Relaxed point defects in Ti2NbGe2 (P4/mbm)

Each is one defect in a periodic cell, named by the atoms that it adds and removes. Nearby atoms may have rearranged, and its site needn't be the most stable one. Unless it was free, the lattice is the bulk crystal's, which may come from another functional.

One interstitial O atom (Ge24Nb12OTi24), relaxed in r2SCAN with the lattice free:
61
Lattice="-6.8189 -6.8269 0 -6.8157 6.8237 0 0 0 -10.4943" pbc="T T T"
Ti -7.964 -4.568 -10.48
Ti -5.73 -2.208 -10.48
Ti -8.957 -1.173 -10.48
Ti -2.244 -1.164 -10.48
O -6.926 -0.432 -10.48
Ti -11.366 1.138 -10.48
Ti -4.495 1.204 -10.48
Ti -8.069 2.304 -10.48
Ti -5.661 4.547 -10.48
Ge -11.099 -0.926 -8.75
Ge -5.908 -4.331 -8.743
Ge -4.276 -0.911 -8.711
Ge -9.342 0.886 -8.701
Ge -2.495 0.878 -8.734
Ge -5.942 2.482 -8.732
Nb -10.219 3.398 -8.746
Nb -3.423 3.378 -8.749
Ge -7.706 4.295 -8.731
Nb -6.803 6.8 -8.742
Ge -7.738 -2.614 -8.643
Nb -6.826 -0.044 -8.493
Ti -7.959 -4.632 -6.972
Ti -5.626 -2.301 -6.973
Ti -9.093 -1.198 -6.964
Ti -2.236 -1.178 -6.984
Ti -11.395 1.13 -6.988
Ti -4.539 1.166 -6.965
Ti -7.994 2.26 -6.957
Ti -5.647 4.555 -6.993
Ge -5.913 -4.342 -5.233
Ge -7.701 -2.556 -5.233
Ge -11.129 -0.923 -5.233
Ge -4.29 -0.911 -5.233
Nb -6.813 -0.023 -5.233
Ge -9.341 0.865 -5.233
Ge -2.502 0.864 -5.233
Ge -5.927 2.505 -5.233
Nb -10.215 3.39 -5.233
Nb -3.401 3.384 -5.233
Ge -7.699 4.302 -5.233
Nb -6.804 6.802 -5.233
Ti -7.959 -4.632 -3.495
Ti -5.626 -2.301 -3.493
Ti -9.093 -1.198 -3.502
Ti -2.236 -1.178 -3.482
Ti -11.395 1.13 -3.478
Ti -4.539 1.166 -3.501
Ti -7.994 2.26 -3.509
Ti -5.647 4.555 -3.474
Nb -6.826 -0.044 -1.973
Ge -7.738 -2.614 -1.824
Ge -4.276 -0.911 -1.755
Ge -9.342 0.886 -1.766
Ge -5.908 -4.331 -1.723
Ge -11.099 -0.926 -1.716
Ge -2.495 0.878 -1.733
Ge -5.942 2.482 -1.735
Nb -10.219 3.398 -1.721
Nb -3.423 3.378 -1.717
Ge -7.706 4.295 -1.735
Nb -6.803 6.8 -1.724

One interstitial C atom (CGe32Nb16Ti32), relaxed in r2SCAN with the lattice free:
81
Lattice="6.8172 6.8171 6.982 6.8172 -6.8172 6.982 27.2686 0 13.9641" pbc="T T T"
Ti 4.588 -1.17 3.47
Ge 5.914 -2.505 5.249
Nb 6.812 -0.008 5.239
Ge 7.709 2.49 5.249
Ge 5.924 4.284 5.247
Ti 7.982 -2.236 6.977
Ti 11.521 -1.096 6.977
Ti 9.112 1.163 6.977
Ti 7.989 4.554 6.977
Nb 10.219 -3.412 8.715
Ge 9.347 -0.896 8.711
Nb 10.224 3.402 8.715
Ge 9.338 5.922 8.706
Ge 12.716 -2.541 8.79
Ge 16.163 -0.92 8.79
Ge 11.095 0.905 8.79
Ge 14.542 2.526 8.79
Nb 13.629 -0.008 9.006
Ti 12.467 -4.601 10.483
Ti 14.811 -2.295 10.505
Ti 11.342 -1.19 10.505
Ti 18.222 -1.17 10.483
Ti 15.916 1.174 10.505
Ti 12.447 2.28 10.505
Ti 14.791 4.586 10.483
Nb 17.041 -3.415 12.221
Ge 19.558 -2.543 12.225
Ge 16.155 -0.895 12.229
Ge 22.944 -0.905 12.231
Nb 20.446 -0.008 12.221
Ge 17.949 0.89 12.231
Ge 14.516 2.518 12.229
Ge 21.334 2.527 12.225
Nb 17.036 3.405 12.221
Ge 16.164 5.921 12.225
Nb 13.629 -0.008 12.253
Ti 19.357 -4.717 13.959
Ti 21.617 -2.308 13.959
Ti 18.218 -1.177 13.959
Ti 25.007 -1.185 13.959
Ti 15.885 1.17 13.959
Ti 22.674 1.162 13.959
Ti 19.275 2.293 13.959
Ti 21.535 4.702 13.959
C 20.446 6.809 13.959
Nb 23.856 -3.42 15.697
Ge 19.558 -2.543 15.693
Ge 26.376 -2.534 15.688
Ge 22.944 -0.905 15.687
Nb 20.446 -0.008 15.697
Nb 27.263 -0.008 15.665
Ge 17.949 0.89 15.687
Ge 24.737 0.88 15.688
Ge 21.334 2.527 15.693
Nb 23.851 3.4 15.697
Ti 26.101 -4.601 17.434
Ti 28.445 -2.295 17.413
Ti 24.976 -1.19 17.413
Ti 22.67 1.154 17.434
Ti 29.551 1.174 17.413
Ti 26.081 2.28 17.413
Ti 28.425 4.586 17.434
Nb 27.263 -0.008 18.912
Ge 26.351 -2.541 19.127
Ge 29.797 -0.92 19.127
Ge 24.729 0.905 19.127
Ge 28.176 2.526 19.128
Ge 31.554 -5.937 19.211
Nb 30.668 -3.418 19.203
Ge 31.545 0.881 19.207
Nb 30.673 3.397 19.203
Ti 32.903 -4.569 20.941
Ti 31.78 -1.179 20.941
Ti 29.371 1.081 20.941
Ti 32.911 2.221 20.941
Ge 34.968 -4.299 22.67
Ge 33.183 -2.505 22.669
Nb 34.08 -0.008 22.679
Ge 31.545 0.881 22.675
Ge 34.978 2.49 22.669
Ti 36.304 1.154 24.447

One interstitial B atom (BGe32Nb16Ti32), relaxed in r2SCAN with the lattice free:
81
Lattice="6.817 6.817 6.9888 6.817 -6.8171 6.9887 27.2682 0 13.9775" pbc="T T T"
Ti 4.588 -1.169 3.474
Nb 6.812 -0.008 5.244
Ge 5.913 -2.501 5.257
Ge 7.71 2.485 5.257
Ge 5.925 4.28 5.255
Ti 7.982 -2.23 6.984
Ti 11.488 -1.116 6.984
Ti 9.116 1.16 6.984
Ti 7.993 4.55 6.984
Nb 10.224 -3.412 8.725
Ge 9.344 -0.894 8.725
Nb 10.225 3.397 8.725
Ge 12.742 4.277 8.725
Ge 9.341 5.923 8.712
Ge 12.726 -2.523 8.793
Ge 16.144 -0.91 8.793
Ge 11.113 0.895 8.793
Ge 14.531 2.508 8.793
Nb 13.629 -0.008 9.106
Ti 12.467 -4.601 10.493
Ti 14.821 -2.303 10.523
Ti 11.333 -1.2 10.523
Ti 18.222 -1.169 10.493
Ti 15.924 1.185 10.523
Ti 12.436 2.288 10.523
Ti 14.79 4.585 10.493
Nb 17.042 -3.42 12.231
Ge 19.559 -2.54 12.231
Ge 16.158 -0.894 12.244
Ge 22.939 -0.906 12.246
Nb 20.446 -0.008 12.232
Ge 17.953 0.891 12.246
Ge 14.515 2.521 12.244
Ge 21.332 2.525 12.231
Nb 17.041 3.405 12.231
Ge 16.161 5.923 12.231
Nb 13.629 -0.008 12.271
Ti 19.337 -4.684 13.972
Ti 21.613 -2.312 13.972
Ti 18.224 -1.178 13.972
Ti 25.003 -1.189 13.972
Ti 15.889 1.174 13.972
Ti 22.668 1.163 13.972
Ti 19.278 2.297 13.972
Ti 21.555 4.668 13.972
B 20.446 6.809 13.972
Nb 23.851 -3.421 15.713
Ge 26.377 -2.537 15.701
Ge 22.939 -0.906 15.699
Nb 20.446 -0.008 15.712
Nb 27.263 -0.008 15.673
Ge 17.953 0.891 15.699
Ge 24.734 0.879 15.701
Ge 21.332 2.525 15.714
Nb 23.85 3.404 15.713
Ti 28.455 -2.303 17.421
Ti 24.968 -1.2 17.421
Ti 29.558 1.185 17.421
Ti 26.07 2.288 17.421
Ti 26.101 -4.601 17.452
Ti 22.67 1.154 17.452
Ti 28.424 4.585 17.452
Nb 27.263 -0.008 18.839
Ge 31.551 -5.939 19.233
Nb 30.667 -3.413 19.22
Ge 26.36 -2.523 19.152
Ge 29.778 -0.91 19.152
Ge 24.748 0.895 19.152
Ge 31.547 0.879 19.22
Ge 28.165 2.508 19.152
Nb 30.668 3.396 19.22
Ti 32.898 -4.565 20.961
Ti 31.776 -1.175 20.961
Ti 29.404 1.101 20.961
Ti 32.909 2.215 20.961
Ge 34.966 -4.296 22.69
Ge 33.182 -2.501 22.687
Nb 34.08 -0.008 22.701
Ge 31.547 0.879 22.702
Ge 34.978 2.485 22.687
Ti 36.304 1.154 24.47

One interstitial Cl atom (ClGe32Nb16Ti32), relaxed in r2SCAN with the lattice free:
81
Lattice="6.8296 6.8296 7.0187 6.8296 -6.8296 7.0187 27.3185 0 14.0374" pbc="T T T"
Ti 4.596 -1.156 3.485
Ge 5.915 -2.496 5.283
Nb 6.824 -0.008 5.263
Ge 7.734 2.48 5.283
Ge 5.944 4.28 5.295
Ti 7.979 -2.224 7.013
Ti 11.358 -1.245 7.013
Ti 9.123 1.13 7.013
Ti 8.02 4.532 7.013
Nb 10.237 -3.412 8.75
Nb 10.249 3.409 8.75
Ge 9.366 5.941 8.732
Ge 9.343 -0.901 8.773
Ge 12.761 4.304 8.773
Ge 12.756 -2.555 8.851
Ge 16.201 -0.906 8.851
Ge 11.106 0.89 8.851
Ge 14.552 2.54 8.851
Nb 13.654 -0.008 9.355
Ti 12.505 -4.609 10.542
Ti 18.255 -1.156 10.542
Ti 14.802 4.593 10.542
Ti 14.871 -2.328 10.584
Ti 11.334 -1.225 10.584
Ti 15.974 1.21 10.584
Ti 12.436 2.312 10.584
Nb 17.079 -3.421 12.296
Ge 19.59 -2.526 12.272
Ge 16.195 -0.888 12.314
Ge 22.971 -0.917 12.301
Nb 13.654 -0.008 12.288
Nb 20.483 -0.008 12.282
Ge 17.996 0.902 12.301
Ge 14.534 2.534 12.314
Nb 17.067 3.417 12.296
Ge 16.172 5.929 12.272
Ti 19.246 -4.542 14.032
Ti 21.621 -2.306 14.032
Ti 18.268 -1.163 14.032
Ti 25.023 -1.204 14.032
Ti 22.699 1.147 14.032
Ti 15.944 1.188 14.032
Ti 19.345 2.291 14.032
Ti 21.721 4.526 14.032
Cl 20.483 6.822 14.032
Nb 23.9 -3.433 15.769
Ge 26.432 -2.549 15.751
Ge 22.971 -0.917 15.763
Nb 20.483 -0.008 15.782
Nb 27.313 -0.008 15.776
Ge 17.996 0.902 15.763
Ge 24.772 0.873 15.751
Ge 21.377 2.511 15.792
Nb 23.888 3.405 15.769
Ti 26.164 -4.609 17.522
Ti 28.531 -2.328 17.48
Ti 24.993 -1.225 17.48
Ti 22.712 1.141 17.522
Ti 29.633 1.21 17.48
Ti 26.096 2.312 17.48
Ti 28.462 4.593 17.522
Nb 27.313 -0.008 18.709
Ge 26.415 -2.555 19.214
Ge 29.861 -0.906 19.214
Ge 24.766 0.89 19.214
Ge 28.211 2.54 19.214
Ge 31.601 -5.957 19.332
Ge 28.206 -4.319 19.291
Nb 30.718 -3.424 19.314
Ge 31.624 0.885 19.291
Nb 30.73 3.397 19.314
Ti 32.947 -4.548 21.051
Ti 31.844 -1.146 21.051
Ti 29.609 1.229 21.051
Ti 32.988 2.208 21.051
Ge 35.023 -4.296 22.77
Ge 33.233 -2.496 22.782
Nb 34.143 -0.008 22.801
Ge 31.624 0.885 22.811
Ge 35.052 2.48 22.782
Ti 36.371 1.141 24.58

One interstitial P atom (Ge32Nb16PTi32), relaxed in r2SCAN with the lattice free:
81
Lattice="6.8272 6.8272 7.0108 6.8272 -6.8272 7.0107 27.3088 0 14.0215" pbc="T T T"
Ge 2.517 -0.865 1.741
Ti 4.56 -1.08 3.497
Ge 5.895 -2.486 5.223
Nb 6.819 0.03 5.239
Ge 5.945 4.342 5.335
Ti 7.915 -2.181 6.942
Ti 11.443 -1.072 6.942
Ti 9.078 1.215 6.981
Ti 8.011 4.593 7.022
Nb 10.234 -3.39 8.217
Ge 12.772 -2.486 8.669
Ge 9.329 -0.852 8.669
Ge 16.157 -0.902 8.781
Nb 13.641 0.022 8.764
Ge 11.123 0.912 8.752
Ge 14.522 2.553 8.784
Nb 10.234 3.437 8.762
Ge 12.722 4.341 8.781
Ti 12.469 -4.574 10.507
P 10.234 -3.39 10.507
Ti 14.751 -2.236 10.507
Ti 11.418 -1.154 10.507
Ti 18.228 -1.174 10.507
Ti 15.873 1.162 10.507
Ti 12.45 2.27 10.507
Ti 14.786 4.625 10.507
Ge 16.157 -0.902 12.234
Ge 17.945 0.899 12.231
Ge 14.522 2.553 12.231
Nb 17.061 3.437 12.218
Ge 16.176 5.976 12.231
Ge 14.535 -4.279 12.263
Nb 17.061 -3.39 12.253
Ge 19.586 -2.501 12.263
Ge 22.984 -0.852 12.346
Nb 13.641 0.022 12.25
Nb 20.476 0.017 12.25
Ti 19.283 -4.546 14.033
Ti 18.216 -1.168 13.992
Ti 15.852 1.119 13.953
Ti 22.732 1.215 14.033
Ti 19.379 2.228 13.953
Ti 21.666 4.593 13.992
Ti 21.57 -2.181 14.072
Ti 25.097 -1.072 14.072
Ge 17.965 0.899 15.679
Ge 24.772 -5.929 15.795
Nb 23.888 -3.39 15.808
Ge 26.426 -2.506 15.795
Ge 23.004 -0.852 15.795
Nb 20.473 0.03 15.775
Nb 27.308 0.025 15.775
Ge 24.792 0.949 15.792
Ge 21.363 2.548 15.763
Nb 23.888 3.437 15.772
Ti 26.163 -4.578 17.518
Ti 28.499 -2.223 17.518
Ti 25.076 -1.115 17.518
Ti 22.721 1.221 17.518
Ti 29.531 1.201 17.518
Ti 26.198 2.283 17.518
Ti 28.48 4.621 17.518
Ge 28.227 -4.294 19.245
Ge 26.426 -2.506 19.241
Ge 24.792 0.949 19.245
Ge 31.604 -5.916 19.273
Nb 30.715 -3.39 19.264
Ge 29.826 -0.865 19.273
Nb 27.308 0.025 19.261
Ge 31.62 0.899 19.357
Ge 28.177 2.533 19.357
Nb 30.715 3.437 19.808
Ti 32.938 -4.546 21.003
Ti 31.871 -1.168 21.044
Ti 29.506 1.119 21.083
Ti 33.033 2.228 21.083
Ge 35.004 -4.295 22.69
Ge 33.241 -2.501 22.774
Nb 34.13 0.017 22.786
Ge 35.054 2.533 22.802
Ti 36.388 1.127 24.529

One interstitial S atom (Ge32Nb16STi32), relaxed in r2SCAN with the lattice free:
81
Lattice="6.8265 6.8265 7.0128 6.8265 -6.8265 7.0127 27.306 0 14.0255" pbc="T T T"
Ge 2.516 -0.864 1.744
Ti 4.558 -1.084 3.498
Ge 5.895 -2.485 5.226
Nb 6.821 0.032 5.238
Ge 5.955 4.344 5.34
Ti 7.918 -2.184 6.946
Ti 11.439 -1.075 6.946
Ti 9.078 1.214 6.982
Ti 8.009 4.591 7.026
Nb 10.233 -3.39 8.228
Ge 12.781 -2.482 8.668
Ge 9.325 -0.841 8.668
Ge 16.154 -0.9 8.782
Nb 13.638 0.025 8.77
Ge 11.122 0.911 8.757
Ge 14.521 2.553 8.788
Nb 10.233 3.437 8.763
Ge 12.722 4.342 8.782
Ti 12.465 -4.573 10.51
S 10.233 -3.39 10.51
Ti 14.753 -2.238 10.51
Ti 11.416 -1.157 10.51
Ti 18.223 -1.173 10.51
Ti 15.871 1.159 10.51
Ti 12.45 2.273 10.51
Ti 14.781 4.625 10.51
Ge 16.154 -0.9 12.239
Ge 17.943 0.898 12.232
Ge 14.521 2.553 12.232
Nb 17.059 3.437 12.235
Ge 16.175 5.975 12.232
Ge 14.534 -4.28 12.264
Nb 17.059 -3.39 12.257
Ge 19.584 -2.5 12.264
Nb 13.638 0.025 12.25
Nb 20.471 0.015 12.25
Ge 22.978 -0.841 12.352
Ti 19.282 -4.544 14.038
Ti 18.213 -1.167 13.995
Ti 15.853 1.122 13.959
Ti 22.731 1.214 14.038
Ti 19.374 2.231 13.959
Ti 21.662 4.591 13.995
Ti 21.571 -2.184 14.074
Ti 25.091 -1.075 14.074
Ge 17.967 0.888 15.681
Ge 24.77 -5.928 15.801
Nb 23.886 -3.39 15.798
Ge 26.424 -2.506 15.801
Ge 23.001 -0.851 15.801
Nb 20.474 0.031 15.783
Nb 27.307 0.022 15.783
Ge 24.791 0.947 15.794
Ge 21.36 2.547 15.77
Nb 23.886 3.437 15.776
Ti 26.163 -4.578 17.523
Ti 28.495 -2.226 17.523
Ti 25.074 -1.112 17.523
Ti 22.722 1.22 17.523
Ti 29.528 1.204 17.523
Ti 26.192 2.285 17.523
Ti 28.48 4.62 17.523
Ge 26.424 -2.506 19.245
Ge 31.602 -5.915 19.277
Ge 28.223 -4.295 19.252
Nb 30.712 -3.39 19.27
Ge 29.822 -0.864 19.277
Nb 27.307 0.022 19.263
Ge 24.791 0.947 19.252
Ge 31.62 0.888 19.365
Ge 28.163 2.529 19.365
Nb 30.712 3.437 19.806
Ti 32.935 -4.544 21.008
Ti 31.866 -1.167 21.051
Ti 29.506 1.122 21.087
Ti 33.027 2.231 21.087
Ge 34.99 -4.298 22.694
Ge 33.237 -2.5 22.782
Nb 34.124 0.015 22.796
Ge 35.049 2.531 22.807
Ti 36.387 1.131 24.536

One interstitial F atom (FGe32Nb16Ti32), relaxed in r2SCAN with the lattice free:
81
Lattice="-6.835 -6.8265 -6.9778 -6.831 6.8226 -6.9777 -0.008 -27.2982 -13.9555" pbc="T T T"
Ge -12.857 -24.802 -26.083
Ti -11.444 -26.162 -24.397
Ti -12.541 -22.698 -24.403
Ge -9.38 -26.424 -22.664
Nb -10.269 -23.896 -22.666
Ge -11.153 -21.366 -22.666
Ti -7.999 -25.077 -20.939
Ti -9.089 -21.631 -20.939
Ti -11.429 -19.298 -20.939
Ti -12.513 -15.928 -20.939
Nb -6.85 -27.313 -19.21
Ge -5.945 -24.792 -19.201
Ge -7.742 -23.013 -19.21
Nb -6.854 -20.491 -19.209
Ge -9.368 -19.572 -19.208
Nb -10.276 -17.068 -19.191
Ge -7.766 -16.165 -19.183
Ge -11.171 -14.562 -19.2
Ti -5.693 -22.727 -17.459
Ti -11.44 -12.513 -17.48
Ti -12.537 -9.048 -17.474
Ti -4.592 -26.14 -17.446
Ti -8.045 -18.218 -17.435
Ti -9.114 -14.817 -17.447
Nb -10.261 -10.246 -16.018
Ge -2.537 -26.394 -15.691
Ge -5.953 -24.785 -15.722
Nb -3.445 -23.891 -15.708
Ge -4.34 -21.384 -15.699
Nb -6.861 -20.486 -15.693
Ge -5.97 -17.957 -15.687
Ge -7.759 -16.164 -15.696
Nb -6.848 -13.65 -15.696
Ge -9.369 -12.757 -15.721
Ge -7.761 -9.37 -15.7
Ge -11.147 -7.722 -15.714
Ge -12.771 -4.321 -15.698
Ti -1.157 -25.033 -13.961
Ti -2.284 -21.662 -13.961
Ti -4.615 -19.331 -13.961
Ti -5.7 -15.894 -13.961
Ti -7.912 -11.498 -13.961
Ti -9.009 -7.9 -13.961
Ti -11.406 -5.663 -13.961
Ti -12.503 -2.263 -13.961
Ge -2.545 -19.598 -12.235
Ge -5.97 -17.957 -12.235
Nb -3.434 -17.07 -12.234
Ge -4.318 -14.54 -12.233
Nb -6.848 -13.65 -12.225
Ge -5.949 -11.136 -12.2
Ge -7.761 -9.37 -12.221
Nb -6.857 -6.837 -12.228
Ge -9.371 -5.931 -12.209
Nb -10.266 -3.414 -12.222
Ge -11.162 -0.894 -12.218
Ti -1.166 -18.247 -10.509
Ti -2.239 -14.802 -10.503
Ti -4.588 -12.491 -10.476
Ti -5.689 -9.078 -10.463
Ti -8.041 -4.569 -10.487
Ti -9.11 -1.168 -10.474
Ge -6.018 -4.327 -8.816
Ge -2.54 -12.754 -8.734
Nb -3.435 -10.237 -8.721
Ge -4.331 -7.717 -8.725
Nb -6.85 -6.842 -8.712
Ge -7.762 -2.516 -8.739
Nb -6.842 -0.014 -8.711
Ge -7.734 4.286 -8.711
Ti -1.202 -11.396 -6.983
Ti -2.284 -7.979 -6.983
Ti -4.661 -5.683 -6.983
F -3.984 -3.575 -6.983
Ti -5.756 -2.213 -6.983
Ge -0.924 -9.338 -5.248
Ge -2.534 -5.931 -5.223
Ge -4.312 -0.896 -5.23
Nb -3.426 -3.42 -4.926
Ti -1.162 -4.598 -3.457
Ti -2.235 -1.153 -3.463

One interstitial He atom (Ge32HeNb16Ti32), relaxed in r2SCAN with the lattice free:
81
Lattice="-6.8292 -6.8268 -6.9554 -6.8293 6.827 -6.9554 0.0002 -27.3076 -13.9109" pbc="T T T"
Ti -11.413 -26.149 -24.337
Ti -12.49 -22.727 -24.337
Ge -9.35 -26.427 -22.601
Nb -10.237 -23.902 -22.595
Ge -11.124 -21.378 -22.604
Ti -7.984 -25.072 -20.872
Ti -9.065 -21.646 -20.872
Ti -11.399 -19.313 -20.872
Ti -12.487 -15.932 -20.872
Ge -5.932 -31.614 -19.135
Nb -6.825 -27.314 -19.138
Ge -5.922 -24.797 -19.139
Ge -7.713 -23.011 -19.141
Nb -6.823 -20.485 -19.137
Ge -9.34 -19.587 -19.138
Nb -10.238 -17.073 -19.131
Ge -7.728 -16.176 -19.12
Ge -11.137 -14.56 -19.138
Ti -4.567 -26.151 -17.395
Ti -5.657 -22.738 -17.398
Ti -7.984 -18.233 -17.395
Ti -9.08 -14.824 -17.394
Ti -11.413 -12.495 -17.406
Ti -12.49 -9.074 -17.406
Nb -10.242 -10.259 -15.814
Ge -5.917 -24.799 -15.67
Nb -3.408 -23.9 -15.656
Ge -4.308 -21.387 -15.65
Nb -6.825 -20.482 -15.653
Ge -7.723 -16.175 -15.652
Nb -6.82 -13.66 -15.654
Ge -9.346 -12.77 -15.657
Ge -11.127 -7.722 -15.659
Ge -2.511 -26.414 -15.65
Ge -5.933 -17.96 -15.647
Ti -1.156 -25.05 -13.916
Ti -2.249 -21.665 -13.916
Ti -4.578 -19.323 -13.916
Ti -5.662 -15.902 -13.916
Ti -7.9 -11.507 -13.916
He -9.958 -9.714 -13.916
Ti -8.956 -7.871 -13.916
Ti -11.382 -5.668 -13.916
Ti -12.479 -2.252 -13.916
Ge -2.521 -19.6 -12.186
Ge -5.933 -17.96 -12.185
Nb -3.408 -17.075 -12.192
Ge -4.295 -14.551 -12.184
Nb -6.82 -13.66 -12.178
Ge -5.917 -11.146 -12.162
Ge -7.707 -9.362 -12.168
Nb -6.825 -6.828 -12.18
Ge -9.34 -5.921 -12.16
Nb -10.238 -3.415 -12.178
Ge -11.135 -0.899 -12.172
Ti -1.157 -18.255 -10.455
Ti -2.229 -14.819 -10.451
Ti -4.567 -12.497 -10.437
Ti -5.657 -9.084 -10.434
Ti -7.985 -4.579 -10.437
Ti -9.08 -1.171 -10.438
Ge -0.877 -16.189 -8.709
Ge -2.51 -12.748 -8.717
Ge -5.922 -11.143 -8.693
Nb -3.409 -10.242 -8.699
Ge -4.306 -7.726 -8.705
Nb -6.823 -6.831 -8.695
Ge -5.932 -4.306 -8.697
Ge -7.728 -2.522 -8.712
Nb -6.825 -0.007 -8.695
Ge -7.713 4.296 -8.692
Ti -1.168 -11.404 -6.961
Ti -2.255 -7.994 -6.961
Ti -4.597 -5.693 -6.961
Ti -5.75 -2.194 -6.961
Ge -0.894 -9.348 -5.225
Ge -2.517 -5.944 -5.22
Ge -4.298 -0.896 -5.217
Nb -3.413 -3.432 -5.063
Ti -1.157 -4.602 -3.466
Ti -2.229 -1.165 -3.47

One interstitial H atom (Ge32HNb16Ti32), relaxed in r2SCAN with the lattice free:
81
Lattice="-6.828 -6.8253 -6.9402 -6.8256 6.823 -6.9402 -0.0047 -27.2966 -13.8805" pbc="T T T"
Ti -11.416 -26.11 -24.3
H -10.95 -24.108 -24.3
Ti -12.487 -22.734 -24.3
Ge -9.34 -26.405 -22.561
Ge -11.129 -21.366 -22.565
Nb -10.235 -23.887 -22.518
Ti -7.988 -25.052 -20.825
Ti -9.068 -21.64 -20.827
Ti -11.399 -19.31 -20.83
Ti -12.482 -15.893 -20.832
Ge -5.956 -31.614 -19.137
Nb -6.821 -27.3 -19.091
Ge -5.926 -24.779 -19.093
Ge -7.715 -22.995 -19.093
Nb -6.822 -20.478 -19.094
Ge -9.339 -19.578 -19.091
Nb -10.234 -17.062 -19.095
Ge -11.128 -14.545 -19.092
Ti -4.572 -26.135 -17.359
Ti -5.653 -22.721 -17.359
Ti -7.969 -18.227 -17.359
Ti -9.065 -14.817 -17.359
Ti -11.4 -12.485 -17.359
Ti -12.481 -9.069 -17.359
Ge -2.517 -26.403 -15.624
Ge -5.926 -24.779 -15.625
Nb -3.409 -23.882 -15.627
Ge -4.303 -21.36 -15.627
Nb -6.822 -20.478 -15.625
Ge -5.954 -17.965 -15.582
Ge -7.717 -16.166 -15.621
Nb -6.819 -13.651 -15.628
Ge -9.339 -12.758 -15.628
Nb -10.232 -10.238 -15.633
Ge -11.123 -7.717 -15.627
Ti -1.174 -25.047 -13.897
Ti -2.244 -21.637 -13.889
Ti -4.57 -19.311 -13.88
Ti -5.657 -15.888 -13.883
Ti -7.985 -11.404 -13.894
Ti -9.066 -7.991 -13.892
Ti -11.397 -5.662 -13.889
Ti -12.479 -2.245 -13.887
Ge -0.891 -22.989 -12.158
Ge -2.513 -19.581 -12.151
Ge -4.298 -14.54 -12.151
Nb -6.818 -13.648 -12.154
Ge -5.923 -11.13 -12.159
Ge -7.711 -9.346 -12.156
Nb -6.82 -6.825 -12.152
Ge -9.341 -5.932 -12.154
Nb -10.233 -3.41 -12.151
Ge -11.126 -0.889 -12.152
Ge -5.929 -17.952 -12.15
Nb -3.407 -17.061 -12.146
Ti -1.158 -18.228 -10.419
Ti -2.239 -14.815 -10.419
Ti -4.57 -12.477 -10.419
Ti -5.655 -9.078 -10.419
Ti -7.989 -4.578 -10.419
Ti -9.067 -1.159 -10.419
Ge -0.887 -16.17 -8.686
Ge -2.511 -12.753 -8.687
Ge -5.923 -11.13 -8.68
Nb -3.406 -10.237 -8.684
Ge -4.3 -7.72 -8.687
Nb -6.82 -6.825 -8.687
Ge -5.927 -4.304 -8.688
Ge -7.714 -2.517 -8.687
Nb -6.816 0 -8.685
Ti -4.568 -5.663 -6.958
Ti -5.654 -2.24 -6.955
Ti -1.171 -11.398 -6.941
Ti -2.242 -7.989 -6.949
Nb -3.404 -3.413 -5.26
Ge -0.889 -9.34 -5.211
Ge -2.51 -5.932 -5.217
Ge -4.299 -0.893 -5.213
Ti -1.132 -4.596 -3.479
Ti -2.213 -1.144 -3.479
Ge -0.883 -2.521 -1.742

One interstitial Li atom (Ge32LiNb16Ti32), relaxed in r2SCAN with the lattice free:
81
Lattice="6.8223 6.8221 7.011 6.8222 -6.822 7.011 27.2891 0.0002 14.022" pbc="T T T"
Ti 4.507 -1.134 3.489
Ge 5.854 -2.511 5.218
Nb 6.767 0.007 5.229
Ge 7.677 2.521 5.259
Ge 5.83 4.267 5.26
Ti 7.867 -2.175 6.928
Ti 11.432 -1.087 6.927
Ti 9.04 1.17 6.988
Ti 7.954 4.562 7.002
Nb 10.194 -3.413 8.079
Ge 11.052 -5.872 8.73
Ge 12.652 -2.555 8.73
Ge 9.335 -0.955 8.73
Ge 11.081 0.893 8.732
Nb 10.193 3.409 8.749
Ge 9.306 5.925 8.732
Ge 16.113 -0.93 8.772
Nb 13.595 -0.017 8.761
Ge 14.476 2.528 8.779
Ge 12.677 4.311 8.772
Ti 12.548 -4.676 10.5
Ti 14.736 -2.277 10.5
Ti 18.172 -1.205 10.5
Ti 11.457 -1.059 10.5
Ti 15.816 1.12 10.5
Ti 12.401 2.252 10.5
Ti 14.726 4.608 10.5
Ge 16.113 -0.93 12.229
Nb 13.595 -0.017 12.24
Nb 20.441 -0.011 12.24
Ge 17.897 0.869 12.222
Ge 14.476 2.528 12.222
Nb 17.016 3.409 12.234
Ge 16.135 5.949 12.222
Nb 17.015 -3.413 12.251
Ge 19.531 -2.526 12.269
Ti 15.777 1.083 13.939
Ti 19.342 2.17 13.938
Ti 19.254 -4.565 14.013
Ti 18.168 -1.174 13.998
Ti 22.685 1.17 14.013
Ti 21.599 4.562 13.998
Ti 21.512 -2.175 14.073
Ti 25.076 -1.087 14.073
Ge 21.322 2.521 15.742
Ge 24.719 -5.953 15.79
Nb 23.838 -3.413 15.778
Ge 26.378 -2.532 15.79
Ge 22.957 -0.873 15.79
Nb 20.412 0.007 15.772
Nb 27.258 0.013 15.772
Ge 24.74 0.926 15.783
Nb 23.838 3.409 15.76
Ti 26.128 -4.613 17.511
Ti 28.452 -2.256 17.511
Ti 25.037 -1.123 17.511
Ti 29.396 1.053 17.511
Ti 22.681 1.202 17.511
Ti 26.117 2.272 17.511
Li 30.658 3.409 17.511
Ti 28.304 4.674 17.511
Ge 28.177 -4.315 19.24
Ge 26.378 -2.532 19.233
Ge 24.74 0.926 19.24
Ge 31.548 -5.929 19.28
Nb 30.66 -3.413 19.262
Ge 29.773 -0.897 19.28
Nb 27.258 0.013 19.251
Ge 31.518 0.951 19.282
Ge 28.202 2.551 19.281
Ge 29.802 5.867 19.282
Nb 30.661 3.409 19.933
Ti 32.899 -4.565 21.01
Ti 31.812 -1.174 21.024
Ti 29.421 1.083 21.084
Ti 32.986 2.17 21.084
Ge 35.024 -4.271 22.753
Ge 33.176 -2.526 22.753
Nb 34.086 -0.011 22.782
Ge 34.999 2.507 22.794
Ti 36.346 1.13 24.522
